Relaxed structures from a DFT study of these cases:
- the reaction MoCl5 → MoCl4* + Cl* at a full inhibitor layer of benzenethiol (bound by PhSH → C6H5* + S* + ½ H2; 2.0 per nm²), less one molecule per cell, on bare Mo(110)
- MoCl5 adsorbed on a full inhibitor layer of benzenethiol (bound by PhSH → C6H5* + S* + ½ H2; 2.0 per nm²), less one molecule per cell, on bare Mo(110)
- MoCl5 adsorbed on a full inhibitor layer of benzenethiol (bound by PhSH → C6H5* + S* + ½ H2; 2.0 per nm²) on bare Mo(110)
- the reaction MoCl5 → MoCl4* + Cl* at a full inhibitor layer of benzenethiol (bound by PhSH → C6H5* + S* + ½ H2; 2.0 per nm²) on bare Mo(110)

They can include metastable forms and reference structures, such as a clean host or a free molecule. Learned potentials proposed many of the starting structures, and made any amorphous part.

A slab (C18Cl5H15Mo89S3, net moment 2 μB), relaxed in r2SCAN+rVV10 with the first 44 atoms held:
130
Lattice="12.9631 0 0 -6.1003 11.8623 0 0 0 25" pbc="T T F"
Mo 6.482 0 6
Mo 9.15 0.539 6
Mo 11.819 1.078 6
Mo 1.525 1.618 6
Mo 4.194 2.157 6
Mo 6.863 2.696 6
Mo 9.532 3.235 6
Mo -0.762 3.774 6
Mo 1.906 4.314 6
Mo 4.575 4.853 6
Mo 7.244 5.392 6
Mo -3.05 5.931 6
Mo -0.381 6.47 6
Mo 2.288 7.01 6
Mo 4.957 7.549 6
Mo 7.625 8.088 6
Mo -2.669 8.627 6
Mo 0 9.166 6
Mo 2.669 9.706 6
Mo 5.338 10.245 6
Mo -4.957 10.784 6
Mo -2.288 11.323 6
Mo 0 0 8.223
Mo 2.669 0.539 8.223
Mo 5.338 1.078 8.223
Mo 8.007 1.618 8.223
Mo 10.676 2.157 8.223
Mo 0.381 2.696 8.223
Mo 3.05 3.235 8.223
Mo 5.719 3.774 8.223
Mo 8.388 4.314 8.223
Mo -1.906 4.853 8.223
Mo 0.763 5.392 8.223
Mo 3.431 5.931 8.223
Mo 6.1 6.47 8.223
Mo 8.769 7.01 8.223
Mo -1.525 7.549 8.223
Mo 1.144 8.088 8.223
Mo 3.813 8.627 8.223
Mo 6.482 9.166 8.223
Mo -3.813 9.706 8.223
Mo -1.144 10.245 8.223
Mo 1.525 10.784 8.223
Mo 4.194 11.323 8.223
Mo 11.823 1.047 10.422
Mo 4.21 2.163 10.439
Mo 9.507 3.261 10.42
Mo 1.905 4.306 10.408
Mo 7.223 5.447 10.405
Mo 2.27 7.002 10.446
Mo -2.695 8.611 10.432
Mo -4.933 10.76 10.406
Mo 6.497 0.004 10.456
Mo 9.145 0.569 10.513
Mo 1.53 1.624 10.454
Mo 6.845 2.718 10.454
Mo -0.756 3.755 10.492
Mo 4.563 4.867 10.468
Mo -3.016 5.919 10.451
Mo -0.383 6.461 10.461
Mo 4.951 7.559 10.489
Mo 7.621 8.102 10.465
Mo -0.033 9.138 10.461
Mo 2.687 9.726 10.494
Mo 5.336 10.245 10.459
Mo -2.271 11.302 10.46
Mo 0.051 0.013 12.506
Mo 5.282 1.094 12.643
Mo 10.7 2.165 12.614
Mo 3.025 3.244 12.605
Mo 8.365 4.294 12.567
Mo 0.752 5.379 12.608
Mo 3.417 5.9 12.619
Mo 8.78 6.893 12.635
Mo 1.153 8.079 12.649
Mo 3.721 8.605 12.562
Mo -1.136 10.234 12.594
Mo 1.426 10.746 12.587
Mo 2.667 0.498 12.717
Mo 8.061 1.601 12.694
Mo 0.402 2.648 12.652
Mo 5.81 3.83 12.654
Mo -1.879 4.778 12.688
Mo 6.089 6.508 12.703
Mo -1.567 7.543 12.711
Mo 6.47 9.207 12.682
Mo -3.85 9.772 12.7
Mo 4.269 11.358 12.865
C -0.108 6.986 14.231
C 4.83 2.827 14.261
S 8.492 0.003 14.43
S 12.037 1.118 14.367
S 9.636 3.437 14.378
C 7.456 7.718 14.509
C 7.834 9.168 14.627
Cl 4.701 9.585 14.582
C 3.507 3.276 14.734
H -1.27 5.12 14.663
C -0.253 5.591 14.658
C -3.005 7.231 14.74
C 5.228 1.512 14.787
Cl 4.606 6.279 14.794
C 8.574 6.788 14.757
C -2.699 8.643 14.823
C 2.827 0.907 14.926
C 2.494 2.303 14.889
C -3.772 9.571 14.913
C 4.214 0.536 14.961
C 0.813 7.783 15.016
H 0.772 8.876 14.951
H 8.377 5.784 15.135
H 7.114 9.844 15.083
H 6.212 1.355 15.214
H 3.374 4.252 15.178
H -2.33 6.562 15.249
H 2.073 0.254 15.342
H 1.524 2.585 15.286
H -1.76 8.928 15.288
H -1.618 11.428 15.374
H -3.619 10.44 15.531
C 0.553 5.086 15.71
C 1.614 7.226 16.006
H 0.342 4.088 16.081
C 1.509 5.871 16.332
Mo 6.7 7.022 16.349
H 2.298 7.86 16.56
Cl 6.745 4.778 16.84
H 2.117 5.459 17.128
Cl 5.007 7.981 17.569
Cl 8.343 7.776 17.759

A slab (C18Cl5H15Mo89S3, net moment 2.8 μB), relaxed in r2SCAN+rVV10 with the first 44 atoms held:
130
Lattice="12.9631 0 0 -6.1003 11.8623 0 0 0 25" pbc="T T F"
Mo 6.482 0 6
Mo 9.15 0.539 6
Mo 11.819 1.078 6
Mo 1.525 1.618 6
Mo 4.194 2.157 6
Mo 6.863 2.696 6
Mo 9.532 3.235 6
Mo -0.762 3.774 6
Mo 1.906 4.314 6
Mo 4.575 4.853 6
Mo 7.244 5.392 6
Mo -3.05 5.931 6
Mo -0.381 6.47 6
Mo 2.288 7.01 6
Mo 4.957 7.549 6
Mo 7.625 8.088 6
Mo -2.669 8.627 6
Mo 0 9.166 6
Mo 2.669 9.706 6
Mo 5.338 10.245 6
Mo -4.957 10.784 6
Mo -2.288 11.323 6
Mo 0 0 8.223
Mo 2.669 0.539 8.223
Mo 5.338 1.078 8.223
Mo 8.007 1.618 8.223
Mo 10.676 2.157 8.223
Mo 0.381 2.696 8.223
Mo 3.05 3.235 8.223
Mo 5.719 3.774 8.223
Mo 8.388 4.314 8.223
Mo -1.906 4.853 8.223
Mo 0.763 5.392 8.223
Mo 3.431 5.931 8.223
Mo 6.1 6.47 8.223
Mo 8.769 7.01 8.223
Mo -1.525 7.549 8.223
Mo 1.144 8.088 8.223
Mo 3.813 8.627 8.223
Mo 6.482 9.166 8.223
Mo -3.813 9.706 8.223
Mo -1.144 10.245 8.223
Mo 1.525 10.784 8.223
Mo 4.194 11.323 8.223
Mo 6.504 0.008 10.448
Mo 11.821 1.046 10.424
Mo 4.205 2.166 10.438
Mo 9.502 3.263 10.424
Mo 1.909 4.306 10.416
Mo 7.231 5.451 10.426
Mo 5.331 10.249 10.439
Mo -4.935 10.777 10.385
Mo -2.263 11.309 10.443
Mo 9.148 0.568 10.514
Mo 1.528 1.624 10.455
Mo 6.844 2.716 10.452
Mo -0.753 3.752 10.49
Mo 4.552 4.858 10.469
Mo -3.025 5.925 10.465
Mo -0.387 6.457 10.469
Mo 2.274 7.008 10.457
Mo 4.942 7.543 10.478
Mo 7.619 8.095 10.486
Mo -2.699 8.608 10.458
Mo -0.017 9.145 10.452
Mo 2.693 9.729 10.483
Mo -6.065 11.851 12.499
Mo 5.296 1.096 12.631
Mo 10.702 2.17 12.608
Mo 3.019 3.213 12.625
Mo 5.781 3.81 12.648
Mo 8.35 4.294 12.575
Mo 0.742 5.366 12.609
Mo 3.432 5.913 12.641
Mo 1.176 8.091 12.641
Mo 3.731 8.631 12.579
Mo 6.518 9.148 12.608
Mo -3.821 9.806 12.641
Mo -1.123 10.268 12.598
Mo 1.439 10.757 12.585
Mo 2.672 0.492 12.716
Mo 8.064 1.615 12.7
Mo 0.394 2.638 12.652
Mo -1.892 4.775 12.705
Mo 6.036 6.52 12.688
Mo -1.512 7.615 12.665
Mo 8.881 6.904 12.78
Mo 4.253 11.338 12.862
C 7.309 7.767 14.117
C -0.038 6.993 14.189
C 4.805 2.79 14.273
S 8.487 0.012 14.431
S 12.005 1.075 14.355
S 9.59 3.371 14.374
H -1.544 5.383 14.527
C -0.42 5.603 14.503
C 7.83 9.152 14.492
C -3.037 7.898 14.707
C 5.26 1.484 14.782
C 3.46 3.163 14.763
C -3.722 9.194 14.775
Cl 4.543 9.513 14.751
C 4.3 0.454 14.939
C 2.893 0.757 14.935
C 2.503 2.138 14.935
Cl 4.629 6.12 14.861
C 7.843 6.649 14.858
H -1.989 7.918 15.016
C 9.214 6.71 15.098
C 0.81 7.667 15.14
H 0.896 8.757 15.124
H 7.213 9.803 15.113
H 6.255 1.357 15.191
H 3.271 4.13 15.212
H 7.259 5.807 15.211
H 2.19 0.035 15.337
H 1.523 2.38 15.336
H -1.482 11.35 15.329
H -3.364 9.907 15.514
C 0.231 4.944 15.594
H 9.722 5.889 15.587
H -0.093 3.938 15.846
C 1.385 6.977 16.195
C 1.145 5.603 16.386
Mo 4.161 7.835 16.741
H 1.852 7.543 17.003
H 1.613 5.098 17.221
Cl 6.359 8.239 17.285
Cl 3.134 9.533 17.923
Cl 3.931 6.078 18.228

A slab (C18H15Mo88S3), relaxed in r2SCAN+rVV10 with the first 44 atoms held:
124
Lattice="12.9631 0 0 -6.1003 11.8623 0 0 0 22.5" pbc="T T F"
Mo 6.482 0 6
Mo 9.15 0.539 6
Mo 11.819 1.078 6
Mo 1.525 1.618 6
Mo 4.194 2.157 6
Mo 6.863 2.696 6
Mo 9.532 3.235 6
Mo -0.762 3.774 6
Mo 1.906 4.314 6
Mo 4.575 4.853 6
Mo 7.244 5.392 6
Mo -3.05 5.931 6
Mo -0.381 6.47 6
Mo 2.288 7.01 6
Mo 4.957 7.549 6
Mo 7.625 8.088 6
Mo -2.669 8.627 6
Mo 0 9.166 6
Mo 2.669 9.706 6
Mo 5.338 10.245 6
Mo -4.957 10.784 6
Mo -2.288 11.323 6
Mo 0 0 8.223
Mo 2.669 0.539 8.223
Mo 5.338 1.078 8.223
Mo 8.007 1.618 8.223
Mo 10.676 2.157 8.223
Mo 0.381 2.696 8.223
Mo 3.05 3.235 8.223
Mo 5.719 3.774 8.223
Mo 8.388 4.314 8.223
Mo -1.906 4.853 8.223
Mo 0.763 5.392 8.223
Mo 3.431 5.931 8.223
Mo 6.1 6.47 8.223
Mo 8.769 7.01 8.223
Mo -1.525 7.549 8.223
Mo 1.144 8.088 8.223
Mo 3.813 8.627 8.223
Mo 6.482 9.166 8.223
Mo -3.813 9.706 8.223
Mo -1.144 10.245 8.223
Mo 1.525 10.784 8.223
Mo 4.194 11.323 8.223
Mo 11.834 1.059 10.423
Mo 4.203 2.16 10.443
Mo 9.501 3.258 10.431
Mo 1.903 4.314 10.443
Mo 7.216 5.442 10.422
Mo 2.294 6.976 10.437
Mo -0.049 9.152 10.427
Mo 5.345 10.258 10.414
Mo -4.934 10.774 10.395
Mo 6.512 0 10.451
Mo 9.16 0.555 10.53
Mo 1.526 1.63 10.457
Mo 6.853 2.697 10.458
Mo -0.745 3.784 10.521
Mo 4.567 4.832 10.452
Mo -3.03 5.934 10.481
Mo -0.385 6.479 10.488
Mo 4.946 7.553 10.453
Mo 7.626 8.101 10.47
Mo -2.707 8.603 10.453
Mo 2.7 9.71 10.479
Mo -2.28 11.306 10.454
Mo -6.077 11.846 12.504
Mo 5.314 1.072 12.618
Mo 10.721 2.182 12.612
Mo 3.036 3.172 12.634
Mo 8.342 4.286 12.563
Mo 3.468 5.948 12.57
Mo 6.035 6.472 12.615
Mo 1.199 8.116 12.605
Mo 3.808 8.693 12.599
Mo 6.46 9.129 12.605
Mo -1.134 10.244 12.563
Mo 1.453 10.743 12.593
Mo 2.68 0.466 12.735
Mo 0.404 2.663 12.667
Mo 5.782 3.812 12.662
Mo -1.904 4.787 12.68
Mo -1.556 7.61 12.719
Mo -3.86 9.779 12.707
Mo 8.081 1.605 12.754
Mo 0.771 5.363 12.809
Mo 8.817 6.92 12.768
Mo 4.24 11.308 12.766
C 7.135 7.787 14.15
C 4.871 2.75 14.29
C -0.134 7.296 14.268
S 12.062 1.137 14.356
S 9.561 3.354 14.375
S 2.529 11.747 14.449
C 7.687 9.155 14.534
C 2.281 6.135 14.63
C 2.248 7.618 14.666
C 0.939 8.188 14.739
C 5.332 1.434 14.763
C 3.525 3.11 14.767
C -0.135 5.928 14.819
C 7.687 6.629 14.811
C -3.189 7.892 14.758
C -3.865 9.187 14.836
C 4.364 0.397 14.898
C 2.956 0.702 14.941
C 2.561 2.082 14.933
H 3.264 5.712 14.879
C 1.136 5.364 15.065
H 7.108 5.755 15.103
C 9.066 6.683 15.068
H -2.141 7.897 15.059
H 3.099 8.136 15.118
H 7.06 9.833 15.118
H 6.328 1.296 15.168
H -1.04 5.486 15.238
H 0.739 9.137 15.223
H 1.58 2.312 15.341
H 3.373 4.048 15.279
H -1.419 11.282 15.263
H -3.835 11.846 15.365
H 9.582 5.835 15.501
H 1.258 4.419 15.577
H -3.499 9.898 15.574

A slab (C18Cl5H15Mo89S3, net moment 0.7 μB), relaxed in r2SCAN+rVV10 with the first 44 atoms held:
130
Lattice="12.9631 0 0 -6.1003 11.8623 0 0 0 25" pbc="T T F"
Mo 6.482 0 6
Mo 9.15 0.539 6
Mo 11.819 1.078 6
Mo 1.525 1.618 6
Mo 4.194 2.157 6
Mo 6.863 2.696 6
Mo 9.532 3.235 6
Mo -0.762 3.774 6
Mo 1.906 4.314 6
Mo 4.575 4.853 6
Mo 7.244 5.392 6
Mo -3.05 5.931 6
Mo -0.381 6.47 6
Mo 2.288 7.01 6
Mo 4.957 7.549 6
Mo 7.625 8.088 6
Mo -2.669 8.627 6
Mo 0 9.166 6
Mo 2.669 9.706 6
Mo 5.338 10.245 6
Mo -4.957 10.784 6
Mo -2.288 11.323 6
Mo 0 0 8.223
Mo 2.669 0.539 8.223
Mo 5.338 1.078 8.223
Mo 8.007 1.618 8.223
Mo 10.676 2.157 8.223
Mo 0.381 2.696 8.223
Mo 3.05 3.235 8.223
Mo 5.719 3.774 8.223
Mo 8.388 4.314 8.223
Mo -1.906 4.853 8.223
Mo 0.763 5.392 8.223
Mo 3.431 5.931 8.223
Mo 6.1 6.47 8.223
Mo 8.769 7.01 8.223
Mo -1.525 7.549 8.223
Mo 1.144 8.088 8.223
Mo 3.813 8.627 8.223
Mo 6.482 9.166 8.223
Mo -3.813 9.706 8.223
Mo -1.144 10.245 8.223
Mo 1.525 10.784 8.223
Mo 4.194 11.323 8.223
Mo 6.501 0.013 10.447
Mo 11.825 1.047 10.423
Mo 1.544 1.632 10.448
Mo 6.838 2.688 10.43
Mo 9.507 3.253 10.392
Mo 7.214 5.421 10.376
Mo -3.027 5.926 10.43
Mo 4.95 7.563 10.441
Mo 7.607 8.105 10.449
Mo -2.698 8.613 10.417
Mo -4.931 10.774 10.382
Mo 9.143 0.546 10.531
Mo 4.208 2.178 10.46
Mo -0.73 3.766 10.494
Mo 1.917 4.332 10.454
Mo 4.581 4.858 10.478
Mo -0.414 6.436 10.458
Mo 2.283 7.015 10.515
Mo -0.019 9.147 10.485
Mo 2.67 9.733 10.512
Mo 5.312 10.251 10.464
Mo -2.264 11.299 10.458
Mo 0.056 0.005 12.495
Mo 8.349 4.305 12.499
Mo 5.304 1.056 12.632
Mo 10.735 2.155 12.592
Mo 0.431 2.666 12.643
Mo 3.054 3.217 12.626
Mo -1.914 4.761 12.629
Mo 3.473 6.023 12.647
Mo 6.117 6.484 12.634
Mo 8.756 6.909 12.629
Mo 0.992 8.005 12.593
Mo 6.486 9.147 12.584
Mo -1.145 10.22 12.57
Mo 2.677 0.485 12.688
Mo 8.071 1.636 12.671
Mo 5.818 3.8 12.743
Mo -1.625 7.554 12.713
Mo 3.833 8.678 12.719
Mo -3.835 9.779 12.696
Mo 1.489 10.737 12.715
Mo 0.729 5.385 12.835
Mo 4.332 11.361 12.952
C 4.888 2.59 14.239
S 9.526 3.37 14.308
S 8.541 0.206 14.445
S 12.137 1.223 14.354
H -1.827 5.21 14.418
C -0.448 6.914 14.421
Cl 2.064 9.02 14.467
C -0.708 5.462 14.565
C 7.245 7.975 14.574
C 7.723 9.381 14.593
Cl 2.293 5.781 14.729
C 5.217 1.272 14.792
C 3.647 3.141 14.774
C 8.291 6.993 14.8
C -3.276 7.329 14.794
Mo 5.186 7.652 14.797
C -2.868 8.716 14.811
C 4.115 0.393 14.944
C 2.763 0.878 14.92
Cl 5.795 5.269 14.897
C -3.877 9.699 14.906
C 2.555 2.295 14.972
H 7.032 10.129 14.961
H 6.177 1.04 15.235
H 3.656 4.113 15.232
H 8.036 6.042 15.241
Cl 4.755 10.07 15.197
H 1.951 0.275 15.299
H -2.642 6.629 15.316
H -1.913 8.957 15.258
H -1.792 11.254 15.32
H 1.645 2.676 15.426
H -3.678 10.56 15.516
C -0.099 7.561 15.652
H -0.012 8.64 15.674
C -0.446 4.784 15.82
H -0.686 3.727 15.88
C 0.107 6.89 16.827
C -0.011 5.477 16.906
Cl 4.368 7.383 16.988
H 0.358 7.452 17.719
H 0.188 4.969 17.841

A slab (C12Cl5H10Mo89S2, net moment 0.9 μB), relaxed in r2SCAN+rVV10 with the first 44 atoms held:
118
Lattice="12.9631 0 0 -6.1003 11.8623 0 0 0 25" pbc="T T F"
Mo 6.482 0 6
Mo 9.15 0.539 6
Mo 11.819 1.078 6
Mo 1.525 1.618 6
Mo 4.194 2.157 6
Mo 6.863 2.696 6
Mo 9.532 3.235 6
Mo -0.762 3.774 6
Mo 1.906 4.314 6
Mo 4.575 4.853 6
Mo 7.244 5.392 6
Mo -3.05 5.931 6
Mo -0.381 6.47 6
Mo 2.288 7.01 6
Mo 4.957 7.549 6
Mo 7.625 8.088 6
Mo -2.669 8.627 6
Mo 0 9.166 6
Mo 2.669 9.706 6
Mo 5.338 10.245 6
Mo -4.957 10.784 6
Mo -2.288 11.323 6
Mo 0 0 8.223
Mo 2.669 0.539 8.223
Mo 5.338 1.078 8.223
Mo 8.007 1.618 8.223
Mo 10.676 2.157 8.223
Mo 0.381 2.696 8.223
Mo 3.05 3.235 8.223
Mo 5.719 3.774 8.223
Mo 8.388 4.314 8.223
Mo -1.906 4.853 8.223
Mo 0.763 5.392 8.223
Mo 3.431 5.931 8.223
Mo 6.1 6.47 8.223
Mo 8.769 7.01 8.223
Mo -1.525 7.549 8.223
Mo 1.144 8.088 8.223
Mo 3.813 8.627 8.223
Mo 6.482 9.166 8.223
Mo -3.813 9.706 8.223
Mo -1.144 10.245 8.223
Mo 1.525 10.784 8.223
Mo 4.194 11.323 8.223
Mo 6.499 0.003 10.441
Mo 4.189 2.164 10.436
Mo 6.841 2.701 10.446
Mo 9.5 3.249 10.429
Mo -3.02 5.933 10.443
Mo 2.291 7.011 10.425
Mo -0.019 9.175 10.429
Mo 5.338 10.238 10.439
Mo -4.951 10.78 10.396
Mo -2.276 11.307 10.447
Mo 9.153 0.542 10.511
Mo 11.808 1.074 10.475
Mo 1.518 1.627 10.462
Mo -0.751 3.77 10.48
Mo 1.897 4.334 10.454
Mo 4.578 4.826 10.451
Mo 7.253 5.419 10.466
Mo -0.35 6.492 10.459
Mo 4.952 7.523 10.483
Mo 7.617 8.088 10.483
Mo -2.682 8.6 10.474
Mo 2.681 9.705 10.483
Mo -1.882 4.83 12.536
Mo -1.135 10.26 12.546
Mo 5.269 1.074 12.611
Mo 8.043 1.663 12.635
Mo 10.644 2.257 12.645
Mo 3.02 3.163 12.626
Mo 8.374 4.264 12.581
Mo 3.428 5.913 12.64
Mo -1.538 7.589 12.599
Mo 6.541 9.096 12.629
Mo 1.456 10.793 12.608
Mo -6.08 11.828 12.551
Mo 2.654 0.457 12.73
Mo 0.383 2.685 12.65
Mo 5.771 3.773 12.667
Mo 0.807 5.453 12.709
Mo 6.037 6.516 12.691
Mo 8.889 6.875 12.74
Mo 1.124 8.118 12.673
Mo 3.776 8.66 12.665
Mo -3.845 9.794 12.675
Mo 4.258 11.3 12.719
C 7.334 7.669 14.157
S 12.028 1.252 14.335
C 4.801 2.717 14.278
S 8.657 0.136 14.366
C 7.877 9.034 14.538
C -2.973 7.751 14.623
C 5.256 1.404 14.76
C 3.456 3.075 14.773
Cl 4.705 5.867 14.796
C 7.907 6.511 14.818
C -3.651 9.06 14.765
C 4.292 0.371 14.903
Mo 2.465 7.053 14.857
H -1.905 7.748 14.894
C 2.884 0.674 14.951
C 2.501 2.056 14.966
C 9.297 6.547 15.013
Cl 0.635 8.652 15.03
Cl 0.692 5.276 15.131
Cl 3.99 8.959 15.09
H 6.257 1.264 15.152
H 3.253 4.04 15.215
H 7.331 5.654 15.154
H 7.282 9.683 15.186
H -1.483 11.26 15.271
H 1.532 2.316 15.381
H 9.836 5.71 15.446
H -3.899 11.815 15.384
H -3.264 9.742 15.521
Cl 2.619 6.821 17.229

A slab (C12Cl5H10Mo89S2, net moment 0.9 μB), relaxed in r2SCAN+rVV10 with the first 44 atoms held:
118
Lattice="12.9631 0 0 -6.1003 11.8623 0 0 0 25" pbc="T T F"
Mo 6.482 0 6
Mo 9.15 0.539 6
Mo 11.819 1.078 6
Mo 1.525 1.618 6
Mo 4.194 2.157 6
Mo 6.863 2.696 6
Mo 9.532 3.235 6
Mo -0.762 3.774 6
Mo 1.906 4.314 6
Mo 4.575 4.853 6
Mo 7.244 5.392 6
Mo -3.05 5.931 6
Mo -0.381 6.47 6
Mo 2.288 7.01 6
Mo 4.957 7.549 6
Mo 7.625 8.088 6
Mo -2.669 8.627 6
Mo 0 9.166 6
Mo 2.669 9.706 6
Mo 5.338 10.245 6
Mo -4.957 10.784 6
Mo -2.288 11.323 6
Mo 0 0 8.223
Mo 2.669 0.539 8.223
Mo 5.338 1.078 8.223
Mo 8.007 1.618 8.223
Mo 10.676 2.157 8.223
Mo 0.381 2.696 8.223
Mo 3.05 3.235 8.223
Mo 5.719 3.774 8.223
Mo 8.388 4.314 8.223
Mo -1.906 4.853 8.223
Mo 0.763 5.392 8.223
Mo 3.431 5.931 8.223
Mo 6.1 6.47 8.223
Mo 8.769 7.01 8.223
Mo -1.525 7.549 8.223
Mo 1.144 8.088 8.223
Mo 3.813 8.627 8.223
Mo 6.482 9.166 8.223
Mo -3.813 9.706 8.223
Mo -1.144 10.245 8.223
Mo 1.525 10.784 8.223
Mo 4.194 11.323 8.223
Mo 6.5 0.002 10.441
Mo 4.189 2.164 10.436
Mo 6.841 2.701 10.446
Mo 9.499 3.249 10.429
Mo -3.021 5.932 10.443
Mo 2.29 7.012 10.425
Mo -0.019 9.175 10.43
Mo 5.337 10.237 10.44
Mo -4.952 10.781 10.396
Mo -2.275 11.307 10.447
Mo 9.154 0.542 10.511
Mo 11.809 1.075 10.475
Mo 1.519 1.627 10.461
Mo -0.751 3.77 10.479
Mo 1.897 4.333 10.455
Mo 4.578 4.826 10.452
Mo 7.253 5.42 10.467
Mo -0.35 6.492 10.46
Mo 4.951 7.522 10.483
Mo 7.616 8.088 10.483
Mo -2.682 8.6 10.474
Mo 2.68 9.705 10.483
Mo -1.883 4.83 12.535
Mo -1.134 10.26 12.547
Mo 5.269 1.075 12.611
Mo 8.043 1.663 12.637
Mo 10.644 2.258 12.644
Mo 3.02 3.163 12.627
Mo 8.374 4.263 12.581
Mo 3.428 5.913 12.639
Mo -1.537 7.59 12.598
Mo 6.541 9.097 12.631
Mo 1.456 10.793 12.607
Mo -6.081 11.83 12.551
Mo 2.653 0.456 12.729
Mo 0.383 2.686 12.651
Mo 5.773 3.772 12.666
Mo 0.807 5.451 12.708
Mo 6.038 6.516 12.69
Mo 8.888 6.875 12.741
Mo 1.123 8.118 12.676
Mo 3.775 8.659 12.666
Mo -3.845 9.794 12.674
Mo 4.257 11.301 12.718
C 7.334 7.671 14.158
S 12.028 1.255 14.334
C 4.8 2.716 14.277
S 8.655 0.133 14.366
C 7.879 9.036 14.538
C -2.972 7.75 14.624
C 5.257 1.404 14.761
C 3.456 3.074 14.774
Cl 4.714 5.862 14.788
C 7.906 6.513 14.82
C -3.648 9.06 14.765
C 4.295 0.37 14.903
Mo 2.471 7.048 14.857
H -1.904 7.745 14.895
C 2.886 0.673 14.95
C 2.503 2.054 14.969
C 9.296 6.547 15.015
Cl 0.643 8.644 15.036
Cl 0.695 5.272 15.131
Cl 3.996 8.954 15.09
H 6.258 1.265 15.151
H 3.253 4.039 15.215
H 7.329 5.657 15.157
H 7.285 9.686 15.186
H -1.48 11.26 15.27
H 1.534 2.312 15.384
H 9.834 5.709 15.447
H -3.896 11.812 15.383
H -3.26 9.743 15.519
Cl 2.647 6.805 17.226

A slab (C12Cl5H10Mo89S2, net moment 0.9 μB), relaxed in r2SCAN+rVV10 with the first 44 atoms held:
118
Lattice="12.9631 0 0 -6.1003 11.8623 0 0 0 25" pbc="T T F"
Mo 6.482 0 6
Mo 9.15 0.539 6
Mo 11.819 1.078 6
Mo 1.525 1.618 6
Mo 4.194 2.157 6
Mo 6.863 2.696 6
Mo 9.532 3.235 6
Mo -0.762 3.774 6
Mo 1.906 4.314 6
Mo 4.575 4.853 6
Mo 7.244 5.392 6
Mo -3.05 5.931 6
Mo -0.381 6.47 6
Mo 2.288 7.01 6
Mo 4.957 7.549 6
Mo 7.625 8.088 6
Mo -2.669 8.627 6
Mo 0 9.166 6
Mo 2.669 9.706 6
Mo 5.338 10.245 6
Mo -4.957 10.784 6
Mo -2.288 11.323 6
Mo 0 0 8.223
Mo 2.669 0.539 8.223
Mo 5.338 1.078 8.223
Mo 8.007 1.618 8.223
Mo 10.676 2.157 8.223
Mo 0.381 2.696 8.223
Mo 3.05 3.235 8.223
Mo 5.719 3.774 8.223
Mo 8.388 4.314 8.223
Mo -1.906 4.853 8.223
Mo 0.763 5.392 8.223
Mo 3.431 5.931 8.223
Mo 6.1 6.47 8.223
Mo 8.769 7.01 8.223
Mo -1.525 7.549 8.223
Mo 1.144 8.088 8.223
Mo 3.813 8.627 8.223
Mo 6.482 9.166 8.223
Mo -3.813 9.706 8.223
Mo -1.144 10.245 8.223
Mo 1.525 10.784 8.223
Mo 4.194 11.323 8.223
Mo 4.182 2.165 10.433
Mo 6.828 2.701 10.419
Mo 9.505 3.23 10.446
Mo 1.904 4.346 10.449
Mo -3.021 5.921 10.448
Mo 2.286 6.999 10.42
Mo -0.018 9.189 10.434
Mo 5.355 10.231 10.413
Mo -4.958 10.789 10.417
Mo 0.393 11.851 10.44
Mo 9.146 0.544 10.486
Mo 11.807 1.078 10.51
Mo 1.518 1.627 10.472
Mo -0.764 3.766 10.493
Mo 4.572 4.833 10.45
Mo 7.261 5.416 10.466
Mo -0.359 6.485 10.453
Mo 4.959 7.512 10.473
Mo 7.622 8.088 10.489
Mo -2.683 8.603 10.478
Mo 2.67 9.704 10.466
Mo -2.284 11.311 10.454
Mo -1.9 4.811 12.543
Mo 5.272 1.072 12.613
Mo 7.954 1.665 12.587
Mo 0.428 2.756 12.627
Mo 3.044 3.194 12.64
Mo 5.781 3.782 12.634
Mo 8.375 4.261 12.577
Mo -1.549 7.571 12.588
Mo 1.129 8.113 12.607
Mo 3.786 8.631 12.61
Mo 6.544 9.109 12.626
Mo -1.114 10.246 12.556
Mo 4.251 11.196 12.622
Mo 6.835 11.845 12.61
Mo 2.667 0.471 12.744
Mo 10.612 2.143 12.748
Mo 0.788 5.464 12.742
Mo 3.437 5.919 12.651
Mo 6.029 6.499 12.709
Mo 8.879 6.869 12.745
Mo -3.825 9.803 12.682
Mo 1.522 10.822 12.668
C 7.326 7.691 14.158
S 9.027 0.462 14.309
C 4.85 2.757 14.285
S -0.654 1.528 14.374
C 7.879 9.053 14.539
C -2.978 7.758 14.618
C 5.314 1.442 14.761
C 3.509 3.104 14.793
C 7.89 6.532 14.822
Mo 2.418 7.321 14.825
C -3.649 9.071 14.771
Cl 0.716 9.344 14.764
C 4.354 0.405 14.913
Cl 4.524 6.022 14.894
H -1.905 7.75 14.88
C 2.944 0.707 14.972
C 2.57 2.087 15.023
C 9.283 6.56 15.016
Cl 4.057 9.158 14.997
H 6.317 1.308 15.15
H 3.298 4.077 15.207
Cl 0.731 5.497 15.182
H 7.306 5.68 15.161
H 7.288 9.705 15.186
H -1.422 11.298 15.282
H -3.833 11.841 15.406
H 1.609 2.348 15.45
H 9.817 5.721 15.453
H -3.26 9.745 15.532
Cl 2.346 7.442 17.208
